Relaxed crystal structures

Sn2SI2 (C2/m), relaxed in r2SCAN+rVV10:
{"group": "C2/m", "cell": {"a": 10.928, "b": 10.314, "c": 7.126, "beta": 106.79}, "sites": [["Sn", "4g", 0, 0.1932, 0], ["Sn", "4i", 0.2971, 0, 0.509], ["S", "4i", 0.1338, 0, 0.175], ["I", "8j", 0.1717, 0.198, 0.7021]]}

PbSnOF2 (C2/m), relaxed in r2SCAN+rVV10:
{"group": "C2/m", "cell": {"a": 9.226, "b": 7.853, "c": 5.184, "beta": 96.33}, "sites": [["Sn", "4g", 0, 0.2064, 0], ["Pb", "4i", 0.2967, 0, 0.4769], ["O", "4i", 0.1079, 0, 0.1841], ["F", "8j", 0.1698, 0.1934, 0.7034]]}

Sn2SF2 (C2/m), relaxed in rev-vdW-DF2:
{"group": "C2/m", "cell": {"a": 9.21, "b": 7.851, "c": 5.743, "beta": 88.82}, "sites": [["Sn", "4g", 0, 0.2411, 0], ["Sn", "4i", 0.2835, 0, 0.5433], ["S", "4i", 0.1837, 0, 0.1183], ["F", "8j", 0.1269, 0.1925, 0.6399]]}

Sn2OF2 (P21/m), relaxed in r2SCAN+rVV10:
{"group": "P2_1/m", "cell": {"a": 6.676, "b": 3.67, "c": 6.665, "beta": 86.81}, "sites": [["Sn", "2e", 0.2097, 0.75, -0.1051], ["Sn", "2e", 0.2583, 0.25, 0.3573], ["O", "2e", 0.1304, 0.25, 0.0703], ["F", "2e", 0.4072, 0.75, 0.1532], ["F", "2e", 1.0548, 0.75, 0.3679]]}

Sn2OBrF (C2/m), relaxed in rev-vdW-DF2:
{"group": "C2/m", "cell": {"a": 10.759, "b": 4.468, "c": 10.327, "beta": 103.96}, "sites": [["Sn", "4i", 0.1032, 0, 0.902], ["Sn", "4i", 0.2467, 0, 0.2751], ["O", "4i", 0.0967, 0, 0.1049], ["F", "4i", 0.1502, 0.5, 0.9485], ["Br", "4i", 0.1129, 0.5, 0.3683]]}

TlSnBrF2 (Ima2), relaxed in r2SCAN+rVV10:
{"group": "Ima2", "cell": {"a": 11.078, "b": 7.332, "c": 6.025}, "sites": [["Sn", "4a", 0, 0, 0], ["Tl", "4b", 0.25, 0.9159, 0.524], ["Br", "4b", 0.25, 0.1268, 0.062], ["F", "8c", 0.9428, 0.1718, 0.2512]]}

TlSnBrF2 (Amm2), relaxed in rev-vdW-DF2:
{"group": "Amm2", "cell": {"a": 6.095, "b": 6.836, "c": 6.586}, "sites": [["Sn", "2a", 0, 0, 0], ["Tl", "2b", 0.5, 0, 0.4992], ["Br", "2b", 0.5, 0, 0.0085], ["F", "4d", 0, 0.2082, 0.2382]]}

TlSnClF2 (Amm2), relaxed in rev-vdW-DF2:
{"group": "Amm2", "cell": {"a": 5.751, "b": 6.902, "c": 6.387}, "sites": [["Sn", "2a", 0, 0, 0], ["Tl", "2b", 0.5, 0, 0.4961], ["Cl", "2b", 0.5, 0, 0.0153], ["F", "4d", 0, 0.2009, 0.2533]]}

TlSnF3 (Amm2), relaxed in r2SCAN+rVV10:
{"group": "Amm2", "cell": {"a": 4.385, "b": 7.519, "c": 5.928}, "sites": [["Sn", "2a", 0, 0, 0], ["Tl", "2b", 0.5, 0, 0.5136], ["F", "2b", 0.5, 0, 0.0855], ["F", "4d", 0, 0.1761, 0.2706]]}

Sn2OF2 (Amm2), relaxed in r2SCAN+rVV10:
{"group": "Amm2", "cell": {"a": 3.545, "b": 7.75, "c": 6.432}, "sites": [["Sn", "2a", 0, 0, -0.0145], ["Sn", "2b", 0.5, 0, 0.5], ["O", "2b", 0.5, 0, 0.178], ["F", "4d", 0, 0.1913, 0.4424]]}

Sn2OClF (Cmme), relaxed in r2SCAN+rVV10:
{"group": "Cmme", "cell": {"a": 12.089, "b": 5.592, "c": 5.622}, "sites": [["Sn", "8n", 0.1464, 0.25, 0.218], ["O", "4a", 0.25, 0, 0], ["F", "4b", 0.25, 0, 0.5], ["Cl", "4g", 0, 0.25, 0.7834]]}
